Relaxed crystal structures

InTa2Se2S2 (Imm2), relaxed in r2SCAN:
{"group": "Imm2", "cell": {"a": 3.425, "b": 16.054, "c": 5.884}, "sites": [["In", "2a", 0, 0, 0], ["Ta", "4d", 0, 0.2511, 0.0329], ["Se", "4d", 0, 0.1428, 0.3674], ["S", "4d", 0, 0.3418, 0.3666]]}

LiTaS2 (P63/mmc), relaxed in r2SCANh:
{"group": "P6_3/mmc", "cell": {"a": 3.34, "c": 12.9}, "sites": [["Li", "2a", 0, 0, 0], ["Ta", "2b", 0, 0, 0.25], ["S", "4f", "1/3", "2/3", 0.1283]]}

TlTaS3 (Pnma), relaxed in r2SCAN:
{"group": "Pnma", "cell": {"a": 9.34, "b": 3.519, "c": 14.456}, "sites": [["Tl", "4c", 0.0253, 0.25, 0.1726], ["Ta", "4c", 0.3389, 0.25, 0.9305], ["S", "4c", 0.2461, 0.25, 0.7875], ["S", "4c", 0.3082, 0.25, 0.5], ["S", "4c", 0.479, 0.25, 0.0982]]}
